Relaxed structures: amorphous SiO2/HfO2 with an oxide layer of 50% Eu and 50% Lu

Each slab has the added oxide between SiO2 below and HfO2 above. Learned potentials melted, quenched and relaxed it. DFT then relaxed only its middle, for up to 12 steps.

A slab (Eu4Hf24Lu4O108Si24), relaxed in r2SCAN:
164
Lattice="10.5 0 0 0 10.5 0 0 0 29" pbc="T T F"
O 4.816 9.271 5.222
O 5.303 1.534 5.348
O 2.946 6.941 5.445
O 7.318 10.379 5.433
O 1.127 8.597 5.536
O 5.71 4.229 5.649
Si 5.718 0.02 5.795
O 1.994 0.681 5.865
O 5.503 6.865 5.93
Si 4.252 7.87 5.938
O 0.053 6.23 6.012
O 7.854 5.862 6.148
Si 1.434 7.113 6.131
O 9.991 10.393 6.139
Si 5.011 2.874 6.23
O 3.381 3.003 6.196
O 0.699 2.908 6.305
Si 8.499 0.38 6.445
O 8.59 2.023 6.423
Si 6.28 5.552 6.436
Si 1.025 9.971 6.364
Si 2.096 2.129 6.621
Si 9.253 5.872 6.98
Si 9.8 2.844 7.152
O 5.594 0.103 7.419
O 3.852 8.416 7.404
O 9.397 4.352 7.519
O 5.571 2.79 7.775
O 1.685 7.072 7.75
O 1.512 9.627 7.894
O 8.112 10.235 7.888
O 6.005 5.307 8.037
O 2.183 1.842 8.226
O 9.069 6.907 8.243
Si 2.499 8.381 8.286
O 10.091 1.973 8.489
Si 6.66 10.375 8.601
Si 5.738 3.947 8.914
O 6.846 8.716 9.1
Si 0.988 1.932 9.305
Si 8.281 7.887 9.373
O 4.196 4.02 9.556
O 3.056 8.533 9.806
O 6.33 0.788 9.86
O 9.405 8.922 10.033
O 6.793 3.706 10.113
O 1.156 3.318 10.168
O 1.121 0.691 10.323
O 2.35 6.206 10.333
O 3.757 0.729 10.609
Si 3.46 5.019 10.573
O 4.626 6.159 10.896
O 8.139 7.126 10.873
Si 3.39 7.396 10.905
Si 5.279 0.803 11.091
Si 2.33 0.648 11.408
Si 9.101 8.348 11.571
Si 6.833 3.303 11.724
Si 1.45 3.367 11.77
O 5.573 2.204 11.87
O 2.806 4.334 11.915
O 8.254 2.663 12.138
O 5.544 10.086 12.107
O 2.219 2.037 12.238
O 8.092 9.384 12.343
O 3.77 7.9 12.353
O 2.238 9.945 12.417
O 0.138 3.568 12.644
O 10.295 8.096 12.575
O 6.205 4.405 12.718
Eu 5.38 6.467 13.193
Si 6.795 9.735 13.19
Si 9.487 2.491 13.265
O 10.176 1.004 13.467
Eu 4.219 3.264 13.803
Lu 0.764 9.536 13.81
O 6.084 8.46 13.899
Lu 4.018 9.563 13.896
O 6.809 0.547 14.094
O 3.573 1.093 14.2
O 3.991 5.469 14.495
O 2.441 8.442 14.634
O 9.056 2.916 14.742
O 5.123 2.522 15.682
O 1.302 0.009 15.776
O 1.58 2.7 15.832
Lu 10.135 1.417 15.852
Eu 2.33 6.713 15.893
Hf 6.428 0.942 16.005
O 4.87 10.127 16.024
Hf 2.897 1.226 16.084
O 8.361 0.1 16.241
O 0.587 7.509 17.265
O 7.032 2.551 17.571
O 3.052 5.286 17.637
O 3.277 7.93 17.571
O 3.256 2.489 17.715
O 9.991 2.464 17.706
O 6.655 8.133 17.725
Eu 5.024 3.923 17.756
O 10.155 5.046 17.808
O 6.933 5.246 17.822
O 3.081 10.483 17.849
O 6.504 0.108 17.933
Lu 1.404 3.704 17.912
Hf 8.273 9.436 17.981
O 10.238 10.217 18.005
Hf 1.479 9.141 18.113
Hf 4.903 9.207 18.091
Hf 8.501 3.943 18.259
O 8.726 7.718 19.052
Hf 10.39 6.517 19.199
Hf 6.783 6.641 19.249
Hf 3.265 6.505 19.338
Hf 3.222 1.345 19.41
Hf 10.234 1.264 19.403
Hf 6.729 1.479 19.435
O 1.419 2.382 19.525
O 5.024 2.473 19.507
O 4.955 7.719 19.488
O 1.546 7.76 19.583
O 8.477 2.552 19.734
O 4.962 5.261 19.729
O 8.358 10.476 19.739
O 1.51 5.21 19.767
O 8.502 5.276 19.829
O 1.478 10.424 19.832
O 4.858 10.414 19.793
O 3.215 1.14 21.45
O 6.711 1.137 21.451
O 10.216 1.136 21.456
O 3.217 6.39 21.458
O 6.713 6.387 21.46
O 10.212 6.386 21.46
O 10.212 9.111 21.647
O 3.21 3.864 21.652
O 6.711 3.862 21.652
O 10.216 3.859 21.651
O 3.211 9.115 21.655
O 6.714 9.109 21.65
Hf 1.463 4.975 21.945
Hf 4.962 4.977 21.945
Hf 8.465 4.976 21.943
Hf 1.461 10.227 21.937
Hf 4.964 10.224 21.938
Hf 8.462 10.225 21.937
Hf 3.212 2.387 23.037
Hf 6.711 2.389 23.035
Hf 10.213 2.39 23.038
Hf 3.212 7.64 23.042
Hf 6.714 7.638 23.042
Hf 10.213 7.643 23.039
O 1.47 1.094 23.41
O 4.964 1.094 23.41
O 8.456 1.097 23.407
O 1.469 6.347 23.414
O 4.963 6.344 23.42
O 8.464 6.346 23.416
O 1.461 3.534 23.47
O 4.958 3.534 23.466
O 8.464 3.536 23.463
O 1.458 8.787 23.464
O 4.964 8.784 23.463
O 8.463 8.788 23.463

A slab (Eu4Hf24Lu4O108Si24), relaxed in r2SCAN:
164
Lattice="10.5 0 0 0 10.5 0 0 0 29" pbc="T T F"
O 3.835 1.949 5.331
O 5.42 7.312 5.329
O 4.566 9.791 5.413
O 7.179 9.641 5.491
O 4.214 4.76 5.577
O 2.009 0.063 5.764
O 0.617 8.298 5.821
O 9.753 10.49 5.822
O 2.869 7.014 5.868
Si 5.799 8.831 5.896
Si 3.579 0.453 5.974
O 0.619 5.64 5.957
Si 4.319 6.324 6.073
O 7.817 1.751 6.18
Si 3.627 3.347 6.176
Si 8.202 0.136 6.303
Si 0.658 9.84 6.319
O 2.006 3.444 6.354
Si 1.352 7.005 6.417
O 9.778 3.491 6.465
Si 0.667 4.243 6.787
Si 8.435 2.931 7.164
O 5.976 8.555 7.489
O 3.978 0.544 7.552
O 4.425 3.103 7.572
O 7.401 4.099 7.688
O 4.625 6.351 7.676
O 0.725 9.852 7.928
O 8.092 10.269 7.897
O 1.272 7.04 8.05
Si 4.677 1.736 8.411
O 0.771 4.534 8.385
O 8.822 2.155 8.531
Si 5.634 7.336 8.502
O 6.238 1.427 8.735
Si 7.788 0.97 8.946
O 6.863 6.361 8.951
Si 6.93 4.766 9.098
Si 1.356 5.85 9.162
Si 0.88 9.43 9.499
O 5.487 4.254 9.642
O 2.895 5.994 9.645
O 4.828 7.883 9.779
O 4.069 1.993 9.889
O 2.298 8.642 9.943
O 10.143 8.431 9.98
O 8.05 4.583 10.239
Si 3.359 7.431 10.335
O 0.926 0.166 10.51
O 7.965 0.599 10.525
O 0.508 6.077 10.518
Si 4.798 3.21 10.67
Si 10.311 7.392 11.226
O 3.585 3.839 11.608
O 5.946 2.878 11.742
Si 8.285 5.074 11.752
O 9.017 6.569 11.883
O 3.387 7.204 11.899
Si 7.928 0.061 12.053
O 8.187 9.01 12.21
Lu 1.88 10.136 12.245
O 0.735 8.032 12.402
O 9.083 3.921 12.478
O 6.935 5.442 12.646
O 3.909 10.194 12.623
O 1.754 1.794 12.792
Si 2.719 3.104 12.833
O 6.529 0.403 12.851
O 9.172 0.701 13.025
Hf 5.539 4.037 13.301
O 1.66 4.249 13.3
Lu 2.339 6.339 13.391
Si 5.248 10.093 13.487
Eu 10.319 2.884 13.725
Eu 7.694 7.493 13.684
O 3.965 2.64 13.784
O 5.753 8.555 13.912
O 4.23 5.325 14.133
Si 9.596 0.083 14.53
O 0.779 10.39 14.452
O 0.513 6.654 14.776
O 2.735 7.94 14.787
O 4.832 0.024 15.045
O 9.168 9.11 15.038
O 6.193 3.638 15.108
Eu 3.074 1.343 15.531
O 9.168 1.269 15.539
O 9.538 4.026 15.463
Hf 0.971 8.513 15.452
Lu 4.541 8.43 15.712
O 8.291 6.608 15.777
O 2.861 3.625 15.973
Hf 4.651 4.68 16.062
O 5.454 6.55 16.15
Hf 10.111 5.688 16.253
O 2.44 9.668 16.73
Eu 7.9 3.005 16.754
O 0.334 7.781 17.201
O 4.215 2.024 17.319
Hf 7.154 6.555 17.397
O 6.096 8.553 17.404
O 1.441 1.622 17.514
O 6.333 4.605 17.515
O 6.78 1.256 17.597
O 0.909 4.713 17.59
Lu 7.722 9.939 17.755
O 3.785 5.032 17.93
Hf 2.555 3.33 17.968
O 8.84 5.347 17.968
Si 2.678 9.462 18.331
O 8.363 7.898 18.497
O 3.367 7.975 18.455
O 9.355 2.749 18.573
O 9.521 10.216 18.756
O 3.967 10.274 18.942
Hf 0.149 1.352 18.965
Hf 5.266 1.437 18.966
Hf 10.223 8.207 19.05
Hf 5.213 4.559 19.239
Hf 10.261 4.605 19.174
Hf 5.167 8.431 19.197
O 1.411 9.735 19.361
O 3.902 3.009 19.529
O 6.057 6.542 19.456
O 6.432 10.021 19.609
O 6.456 3.007 19.681
O 1.177 3.086 19.677
O 0.596 6.479 19.673
O 10.452 1.245 21.267
O 5.197 1.261 21.265
O 10.456 4.748 21.268
O 5.201 4.751 21.265
O 5.199 8.248 21.258
O 10.449 8.254 21.261
O 2.476 1.255 21.465
O 7.726 1.254 21.46
O 7.731 4.749 21.455
O 2.479 4.752 21.461
O 7.723 8.25 21.464
O 2.476 8.253 21.453
Hf 1.363 6.503 21.745
Hf 6.612 6.498 21.746
Hf 1.361 10.002 21.747
Hf 6.613 10.003 21.747
Hf 1.363 3.003 21.753
Hf 6.61 3.003 21.75
Hf 9.197 1.25 22.849
Hf 9.196 4.748 22.848
Hf 9.199 8.249 22.846
Hf 3.947 8.252 22.841
Hf 3.947 1.254 22.851
Hf 3.948 4.753 22.851
O 5.241 3.006 23.225
O 10.49 2.998 23.222
O 5.241 6.503 23.218
O 10.49 6.505 23.215
O 5.239 10.004 23.213
O 10.49 9.998 23.221
O 2.799 3.006 23.282
O 8.049 3.003 23.276
O 2.8 6.506 23.272
O 8.05 6.495 23.274
O 2.8 10.001 23.272
O 8.05 10.003 23.274

A slab (Eu4Hf24Lu4O108Si24), relaxed in r2SCAN:
164
Lattice="10.5 0 0 0 10.5 0 0 0 29" pbc="T T F"
O 3.696 0.195 5.323
O 1.957 2.213 5.36
O 0.95 10.071 5.41
O 6.264 9.827 5.523
O 7.103 7.134 5.696
O 8.821 9.131 5.706
Si 2.177 0.62 5.783
O 6.562 4.452 5.791
O 9.173 5.46 5.787
O 1.336 4.87 5.877
O 0.394 7.495 6.038
O 3.919 3.954 6.135
Si 5.102 0.3 6.179
Si 2.313 3.588 6.227
Si 7.601 5.665 6.233
Si 7.304 8.705 6.151
Si 10.387 9.056 6.194
O 5.554 1.892 6.299
Si 0.138 5.901 6.387
Si 5.445 3.518 6.593
O 2.238 0.575 7.391
O 10.259 9.547 7.736
O 4.855 10.169 7.663
O 2.057 3.175 7.774
O 6.982 8.707 7.764
O 7.612 5.646 7.856
O 0.058 5.784 8.002
O 5.776 3.847 8.183
Si 1.889 1.726 8.459
Si 5.565 8.991 8.529
O 4.657 7.613 8.569
O 0.335 1.472 8.855
Si 6.919 4.729 8.987
O 2.025 7.059 8.972
Si 10.296 10.442 9.065
Si 0.718 6.193 9.401
O 7.799 3.519 9.648
Si 3.418 7.497 9.601
O 8.865 0.014 9.869
O 2.776 1.752 9.876
O 1.168 4.81 10.108
O 5.898 9.34 10.071
O 0.856 9.765 10.069
O 6.572 5.711 10.219
O 3.339 8.998 10.235
O 10.237 6.992 10.444
O 3.863 6.447 10.766
Si 4.64 9.507 11.092
Si 8.22 3.121 11.15
O 9.727 3.509 11.348
Si 8.62 0.146 11.497
O 4.592 0.547 11.454
Si 3.241 1.545 11.473
Si 0.648 4.236 11.527
O 7.851 1.635 11.69
Si 0.965 9.963 11.67
Si 7.065 5.697 11.756
O 2.174 0.443 12.124
O 8.357 6.606 12.083
Si 10.089 6.958 12.118
O 10.113 0.234 12.16
O 1.626 3.241 12.235
O 7.301 4.105 12.152
Si 4.337 6.817 12.266
O 0.982 8.411 12.255
O 4.628 8.427 12.314
O 7.849 9.511 12.294
O 3.987 2.655 12.43
O 0.425 5.581 12.469
O 5.834 6.239 12.654
O 3.228 6.3 13.293
Eu 5.953 2.624 13.712
O 9.903 7.431 13.746
Lu 7.788 8.148 13.912
Eu 2.689 4.005 13.994
Lu 1.737 7.612 14.149
O 5.99 9.237 14.375
O 3.108 9.28 14.526
O 4.987 4.319 14.743
Si 4.592 8.797 15.037
O 4.801 1.286 15.066
O 7.633 6.173 15.103
O 1.993 2.235 15.284
O 1.143 5.133 15.294
O 7.491 2.269 15.376
O 4.631 7.23 15.471
Lu 9.903 6.25 15.731
Hf 3.066 0.685 15.81
Hf 5.894 5.712 15.818
Eu 6.724 0.27 16.006
O 0.861 7.891 15.987
O 8.188 8.842 15.952
O 4.625 9.625 16.463
Eu 1.11 3.483 17.065
O 9.608 4.693 17.201
O 2.247 9.999 17.327
O 6.191 4.446 17.427
Lu 8.119 3.124 17.452
O 3.237 1.772 17.597
O 9.886 1.956 17.611
O 3.195 4.485 17.565
O 6.292 6.996 17.642
O 6.257 1.801 17.735
O 9.824 7.21 17.808
O 2.933 7.314 17.905
Hf 8.058 8.297 17.882
Hf 1.191 8.346 17.962
Hf 4.646 3.191 18.134
Hf 4.685 8.378 18.148
O 6.439 9.511 18.142
O 8.746 9.877 18.757
O 1.072 4.684 19.091
Hf 2.664 0.557 19.19
Hf 2.838 5.714 19.229
Hf 9.826 5.676 19.211
Hf 9.938 0.845 19.276
O 8.104 4.562 19.317
Hf 6.416 5.684 19.312
O 0.939 9.88 19.336
Hf 6.325 0.618 19.352
O 4.327 9.88 19.356
O 4.676 4.574 19.596
O 8.053 1.746 19.738
O 1.214 1.907 19.736
O 1.129 7.107 19.704
O 4.719 7.104 19.747
O 8.022 7.118 19.688
O 4.673 1.89 19.754
O 2.865 0.697 21.375
O 6.37 0.697 21.375
O 9.868 0.696 21.377
O 2.873 5.947 21.375
O 6.374 5.947 21.372
O 9.87 5.946 21.374
O 2.874 3.224 21.576
O 6.375 3.225 21.573
O 9.873 3.225 21.574
O 2.873 8.476 21.57
O 6.371 8.475 21.567
O 9.873 8.474 21.57
Hf 1.122 2.113 21.861
Hf 4.625 2.114 21.86
Hf 8.123 2.112 21.862
Hf 1.123 7.363 21.857
Hf 4.622 7.363 21.855
Hf 8.122 7.363 21.855
Hf 2.874 4.698 22.962
Hf 6.375 4.702 22.96
Hf 9.873 4.698 22.962
Hf 6.371 9.947 22.959
Hf 9.871 9.949 22.96
Hf 2.871 9.95 22.96
O 1.12 0.744 23.334
O 4.619 0.745 23.332
O 8.121 0.745 23.336
O 1.123 5.994 23.33
O 4.625 5.995 23.329
O 8.122 5.998 23.333
O 1.122 3.552 23.389
O 4.626 3.555 23.386
O 8.123 3.555 23.386
O 1.121 8.803 23.382
O 4.622 8.803 23.383
O 8.12 8.804 23.379

A slab (Eu4Hf24Lu4O108Si24), relaxed in r2SCAN:
164
Lattice="10.5 0 0 0 10.5 0 0 0 29" pbc="T T F"
O 8.274 3.358 5.106
O 6.327 1.685 5.188
O 5.627 4.313 5.422
O 10.084 5.055 5.515
O 4.597 10.316 5.548
O 1.891 0.118 5.646
Si 6.782 3.162 5.678
O 0.167 2.249 5.821
O 9.786 10.264 5.947
Si 9.652 3.538 5.962
O 1.067 7.062 5.968
O 9.02 7.674 5.988
O 7.184 9.766 6.05
Si 5.993 0.391 6.115
O 3.271 8.268 6.187
Si 0.534 0.724 6.35
O 3.303 5.57 6.263
Si 10.114 6.482 6.326
Si 3.222 9.884 6.268
Si 8.67 9.215 6.478
Si 4.653 4.762 6.687
Si 2.508 6.942 6.68
O 6.888 3.154 7.306
O 4.352 3.371 7.524
O 9.363 3.619 7.545
O 5.704 0.952 7.639
O 5.41 5.811 7.653
O 3.261 10.345 7.82
O 9.987 6.098 7.918
O 0.81 0.624 7.979
Si 5.638 2.513 8.112
O 8.748 9.251 8.1
O 2.224 7.022 8.272
Si 9.175 4.836 8.584
O 6.569 7.898 8.598
O 7.698 5.417 8.848
Si 2.168 0.381 8.869
Si 6.348 6.304 8.853
Si 7.626 8.975 9.27
O 1.837 9.432 9.649
O 5.919 2.402 9.685
Si 2.008 7.819 9.672
O 6.897 10.319 9.816
O 2.375 1.526 9.959
O 9.865 4.658 10.104
O 5.687 5.955 10.267
O 0.66 7.151 10.282
O 8.337 8.179 10.468
Si 6.436 1.161 10.668
O 3.195 7.431 10.695
Si 0.103 5.89 11.074
O 7.792 1.678 11.436
O 0.113 1.812 11.445
Si 1.694 1.577 11.463
O 5.206 0.868 11.67
O 1.296 5.056 11.815
Si 6.015 5.779 11.831
Lu 9.197 3.253 12.011
O 6.661 4.297 12.142
O 9.422 6.324 12.055
Si 8.412 7.808 12.062
Si 3.642 7.384 12.247
O 2.242 0.293 12.313
O 2.522 2.772 12.272
O 7.098 6.806 12.363
O 4.587 8.722 12.448
O 4.557 6.043 12.522
O 9.599 8.781 12.691
O 7.259 9.1 12.736
Si 1.696 4.005 13.017
Eu 8.507 0.348 13.313
Hf 4.024 0.924 13.326
O 2.394 7.451 13.266
Lu 1.073 9.24 13.431
Si 5.827 8.925 13.489
O 0.265 3.476 13.57
Si 6.538 3.514 13.586
O 5.175 2.68 13.682
O 7.975 2.778 13.828
O 5.614 10.414 14.207
O 10.456 0.298 14.284
O 2.525 4.469 14.331
O 5.715 7.789 14.586
O 6.356 4.595 14.801
O 2.84 9.758 14.767
O 3.443 1.751 15.087
O 0.311 8.348 15.377
O 9.511 4.978 15.483
O 8.194 0.113 15.593
Lu 4.252 3.793 15.552
Eu 2.597 7.313 15.631
Eu 0.771 3.681 15.919
Hf 10.039 10.197 16.147
O 7.715 6.403 16.243
Lu 6.237 0.547 16.285
Hf 7.805 4.304 16.258
O 4.326 5.975 16.284
Hf 2.823 0.365 16.466
Hf 9.826 6.746 16.513
Hf 5.905 7.16 16.451
O 0.976 1.081 16.579
O 6.309 2.727 16.586
O 1.123 5.948 16.572
O 5.726 9.103 16.948
O 2.771 3.416 17.201
O 9.353 3.057 17.256
O 2.713 8.896 17.311
O 9.502 8.622 17.465
O 4.362 1.207 17.604
O 6.962 4.515 18.152
O 6.974 0.763 18.354
O 9.264 6.058 18.393
O 6.344 7.015 18.491
Hf 6.326 2.583 18.645
O 9.825 0.401 18.675
O 2.325 0.531 18.891
Hf 2.94 2.43 18.876
Hf 9.78 2.321 19.014
Eu 6.344 9.25 19.097
Hf 9.822 9.075 19.34
Hf 2.767 9.193 19.27
Hf 7.633 5.936 19.378
O 1.079 2.869 19.678
O 4.672 2.899 19.756
O 8.059 2.879 19.819
O 1.072 8.299 19.785
O 8.165 8.13 19.891
O 4.474 8.479 19.853
O 2.856 4.384 21.464
O 6.357 4.388 21.465
O 9.848 4.388 21.466
O 2.855 9.633 21.459
O 6.356 9.636 21.461
O 9.847 9.637 21.46
O 2.859 1.857 21.655
O 6.36 1.859 21.66
O 9.858 1.861 21.658
O 2.858 7.106 21.657
O 6.358 7.109 21.661
O 9.857 7.109 21.658
Hf 1.109 2.972 21.946
Hf 4.609 2.973 21.946
Hf 8.108 2.977 21.949
Hf 1.109 8.221 21.942
Hf 4.61 8.222 21.943
Hf 8.107 8.226 21.946
Hf 2.858 0.385 23.042
Hf 6.359 0.386 23.046
Hf 9.857 0.388 23.044
Hf 2.858 5.636 23.047
Hf 9.857 5.638 23.049
Hf 6.359 5.637 23.05
O 1.107 4.342 23.417
O 4.608 4.342 23.419
O 8.106 4.344 23.428
O 1.106 9.591 23.412
O 4.607 9.591 23.414
O 8.106 9.593 23.422
O 1.11 1.533 23.471
O 4.608 1.532 23.472
O 8.109 1.534 23.473
O 1.109 6.784 23.472
O 4.607 6.784 23.474
O 8.109 6.785 23.475

A slab (Eu4Hf24Lu4O108Si24), relaxed in r2SCAN:
164
Lattice="10.5 0 0 0 10.5 0 0 0 30" pbc="T T F"
O 10.432 10.447 5.412
O 2.629 0.649 5.513
O 0.204 5.222 5.511
O 7.85 9.579 5.536
O 2.8 4.302 5.63
O 0.784 2.546 5.691
O 5.471 4.987 5.742
O 8.093 5.905 5.701
O 6.049 7.687 5.895
O 9.876 7.841 5.864
O 5.212 10.276 5.909
Si 1.084 0.961 5.994
Si 1.238 4.073 6.092
Si 9.383 9.387 6.106
O 4.524 2.376 6.226
Si 6.55 6.152 6.208
Si 9.622 6.257 6.211
Si 4.257 4.004 6.325
Si 6.425 9.243 6.293
Si 4.026 0.804 6.382
O 1.032 0.646 7.582
O 1.184 4.244 7.703
O 9.28 9.691 7.711
O 6.723 6.075 7.803
O 9.85 6.064 7.83
O 3.598 0.367 7.915
O 4.113 4.438 7.883
O 6.734 9.429 7.896
Si 2.177 0.593 8.704
O 7.815 1.216 8.749
Si 0.467 5.274 8.723
Si 8.024 10.09 8.659
O 5.628 2.714 9.029
Si 4.743 4.073 9.323
Si 6.249 6.688 9.326
O 1.73 9.624 9.343
O 1.468 6.297 9.469
O 5.226 8.007 9.6
Si 6.586 1.62 9.772
O 2.304 1.664 9.85
O 5.553 5.344 9.92
O 10.408 4.354 9.96
O 8.716 9.751 10.091
O 5.842 0.178 10.156
O 7.508 7.156 10.215
O 3.545 3.848 10.381
Si 5.099 9.286 10.659
Si 0.875 6.636 10.934
O 9.865 7.067 10.854
Si 1.986 9.284 10.883
O 3.543 9.676 11.048
O 7.219 2.325 11.077
Si 2.869 2.555 11.108
Si 0.248 3.996 11.52
O 1.906 7.743 11.497
Si 9.465 9.95 11.521
Si 8.396 7.282 11.59
O 0.666 9.909 11.672
O 1.451 2.982 11.803
O 9.211 0.909 12.108
O 3.861 1.897 12.131
O 0.934 5.453 12.089
O 5.696 8.819 12.096
O 9.397 3.503 12.199
Si 8.321 2.259 12.309
O 8.751 8.736 12.326
O 7.894 6.296 12.707
Si 5.037 8.923 13.609
O 7.528 2.252 13.654
O 3.525 8.309 13.662
Eu 5.348 2.301 13.82
Lu 2.037 6.871 13.808
O 4.976 10.483 14.116
Eu 1.645 10.343 14.509
Lu 7.081 6.291 14.637
O 0.796 8.252 14.553
O 5.817 4.606 14.68
O 5.979 8.142 14.69
O 3.562 3.254 14.897
O 0.94 1.896 15.078
O 1.689 5.584 15.377
O 9.092 6.585 15.618
O 10.05 10.232 15.731
Hf 1.817 3.64 15.752
Hf 10.008 8.277 16.185
O 2.913 9.94 16.19
O 5.58 2.167 16.256
O 8.4 2.897 16.338
Hf 4.782 4.075 16.346
Eu 5.258 10.091 16.364
Hf 10.005 1.638 16.569
O 6.988 5.8 16.92
O 4.455 6.144 16.852
O 7.23 0.328 16.985
O 0.244 3.524 17.008
Lu 9.059 4.87 17.036
O 2.947 4.034 17.327
Si 5.804 6.611 17.647
O 0.959 8.148 17.562
Hf 7.044 2.367 17.759
O 5.933 8.249 17.805
O 1.034 0.789 17.918
Eu 2.251 6.205 17.855
O 8.85 8.405 17.924
Hf 2.36 9.668 18.105
O 5.487 3.695 18.34
O 9.079 1.238 18.424
O 4.235 10.489 18.483
O 3.338 8.013 18.709
Hf 7.913 10.025 18.662
O 8.261 3.849 18.806
O 10.404 5.735 18.752
O 5.554 6.228 19.244
O 6.554 1.232 19.365
Hf 0.18 0.838 19.743
Lu 9.827 7.696 19.741
Hf 5.038 8.215 19.813
O 2.876 5.677 19.92
Hf 4.481 4.497 19.954
Hf 9.606 4.437 20.089
O 6.868 9.209 20.139
O 9.396 9.822 20.149
O 1.716 9.918 20.087
Hf 4.745 0.937 20.156
O 3.663 2.631 20.301
O 0.224 2.739 20.265
O 8.618 6.203 20.63
O 4.555 9.662 21.069
O 5.756 4.611 21.617
O 5.835 7.509 21.609
O 0.568 4.707 21.713
O 0.602 7.775 21.717
O 3.144 7.923 21.832
O 0.712 0.839 21.871
O 5.956 0.957 21.89
O 3.222 4.461 21.892
O 3.161 0.805 21.978
Hf 2.321 2.668 22.119
Hf 2.115 6.123 22.138
Hf 7.148 9.617 22.125
O 8.416 4.161 22.181
Hf 2.033 9.619 22.202
Hf 7.357 5.988 22.309
O 8.392 8.013 22.352
O 8.467 0.529 22.777
Hf 4.631 7.896 23.247
Hf 7.269 2.466 23.267
Hf 9.995 4.347 23.366
Hf 4.751 4.596 23.401
Hf 10.053 7.688 23.403
Hf 4.683 0.709 23.499
Hf 10.228 1.009 23.498
O 0.992 2.672 23.645
O 3.908 2.673 23.57
O 0.801 6.099 23.707
O 3.488 6.213 23.736
O 5.98 6.425 23.683
O 5.926 9.432 23.695
O 8.861 6.039 23.826
O 3.377 9.556 23.808
O 0.4 9.584 23.851
O 9.079 2.619 24.207
O 6.439 3.952 24.187
O 6.209 1.4 24.507

A slab (Eu4Hf24Lu4O108Si24), relaxed in r2SCAN:
164
Lattice="10.5 0 0 0 10.5 0 0 0 29" pbc="T T F"
O 8.019 7.15 5.073
O 6.321 9.27 5.178
O 5.318 6.712 5.325
O 8.17 0.663 5.528
O 4.869 4.063 5.466
O 5.598 1.404 5.7
O 0.346 6.641 5.72
Si 6.573 7.713 5.651
O 3.066 2.214 5.878
Si 6.651 0.181 5.965
O 2.818 5.676 5.971
O 0.367 1.914 6.116
Si 4.449 5.534 6.065
Si 9.285 6.987 6.111
Si 4.62 2.615 6.198
O 8.524 3.012 6.297
Si 9.27 1.555 6.393
O 1.88 10.378 6.443
Si 1.857 1.486 6.675
Si 1.638 6.504 6.722
O 9.398 8.479 6.764
O 8.886 5.684 6.994
O 2.342 7.92 7.042
O 6.735 7.722 7.271
Si 8.494 4.187 7.41
O 6.513 10.289 7.563
O 9.37 0.597 7.717
O 4.791 5.529 7.661
Si 1.972 9.331 7.677
O 4.869 2.918 7.799
Si 9.541 9.507 8.02
O 7.057 4.287 8.11
O 1.124 5.967 8.188
O 2.27 1.735 8.263
O 9.59 3.572 8.438
Si 6.81 8.898 8.381
Si 5.484 4.293 8.455
O 0.569 9.319 8.513
O 3.149 9.835 8.669
O 8.334 9.032 9.002
Si 2.931 0.8 9.424
O 5.791 8.738 9.65
Si 1.493 5.98 9.764
O 4.767 4.123 9.87
Si 9.759 3.933 10.046
O 4.219 1.45 10.204
O 0.74 4.618 10.339
O 3.066 5.998 10.274
O 0.847 7.299 10.328
O 8.584 5.045 10.377
O 1.838 0.51 10.611
O 5.962 6.119 10.563
Si 4.484 5.39 10.811
O 9.637 2.632 11.017
Si 7.498 5.963 11.172
Si 5.354 9.188 11.177
Si 5.436 1.61 11.303
O 6.097 0.14 11.377
O 6.429 2.853 11.386
O 3.715 9.387 11.384
O 8.174 7.388 11.524
Lu 10.213 7.654 11.908
Si 2.354 10.123 11.868
O 4.223 4.89 12.348
O 5.729 8.248 12.408
O 1.179 9.184 12.515
Si 9.932 2.312 12.606
O 7.239 5.42 12.678
O 4.861 1.873 12.896
O 0.787 3.057 13.011
O 2.608 0.678 13.09
O 9.934 0.768 13.145
O 0.457 6.092 13.069
Lu 6.003 3.88 13.193
Lu 2.029 4.608 13.196
O 8.654 3.068 13.418
Lu 7.089 7.483 13.659
Si 3.629 1.589 13.926
O 9.376 8.105 14.061
Hf 0.243 9.782 14.303
O 3.29 3.074 14.515
O 6.048 5.936 14.909
Si 8.655 3.566 14.958
Hf 0.069 6.502 15.01
O 4.24 0.695 15.155
O 1.647 5.234 15.197
O 8.813 5.165 15.288
O 1.185 8.181 15.315
O 6.981 9.045 15.294
O 1.408 0.508 15.447
O 7.067 3.25 15.444
O 9.739 2.743 15.791
Eu 6.387 0.601 16.02
O 9.509 10.193 16.001
Hf 6.787 5.24 16.486
Eu 2.918 4.161 16.652
Hf 8.296 8.63 16.738
Hf 3.003 0.362 16.811
Hf 0.014 1.266 16.777
O 9.859 7.261 16.884
O 3.326 9.046 17.106
O 1.84 2.277 17.349
O 7.299 6.934 17.429
O 5.098 4.894 17.543
O 4.808 1.164 17.643
Eu 1.436 8.079 17.566
O 7.383 10.131 17.721
O 1.804 5.704 17.906
O 1.16 10.412 18.011
O 8.931 1.677 18.29
O 8.383 4.666 18.32
O 8.869 8.504 18.98
Hf 8.402 6.545 19.156
O 3.687 3.32 19.339
Hf 5.024 1.717 19.541
Hf 8.431 10.367 19.527
Eu 1.502 1.585 19.573
Hf 8.582 3.18 19.557
O 0.14 3.479 19.647
Hf 5.005 4.875 19.612
O 6.421 3.296 19.662
Hf 1.376 5.085 19.701
O 6.709 6.076 20.102
O 10.266 6.178 20.064
O 10.089 0.704 20.246
O 3.417 0.767 20.169
O 6.773 0.753 20.157
O 3.277 5.838 20.172
O 1.502 4.611 21.793
O 4.997 4.613 21.796
O 8.507 4.615 21.795
O 1.497 9.862 21.788
O 5.007 9.864 21.789
O 8.502 9.865 21.788
O 1.506 1.891 21.976
O 5 1.891 21.981
O 8.503 1.89 21.982
O 1.503 7.137 21.986
O 5.002 7.139 21.983
O 8.5 7.14 21.984
Hf 3.252 0.773 22.267
Hf 6.752 0.774 22.27
Hf 10.254 0.771 22.268
Hf 3.252 6.02 22.278
Hf 6.751 6.023 22.275
Hf 10.251 6.021 22.278
Hf 1.504 3.355 23.374
Hf 5.001 3.356 23.376
Hf 8.505 3.356 23.375
Hf 1.502 8.606 23.373
Hf 5.003 8.608 23.372
Hf 8.502 8.611 23.373
O 6.752 4.649 23.746
O 3.25 9.897 23.735
O 6.754 9.903 23.744
O 10.251 9.901 23.743
O 3.252 2.203 23.801
O 6.752 2.209 23.797
O 10.256 2.206 23.795
O 3.248 4.647 23.752
O 10.256 4.649 23.752
O 3.254 7.457 23.804
O 6.75 7.46 23.801
O 10.25 7.459 23.801
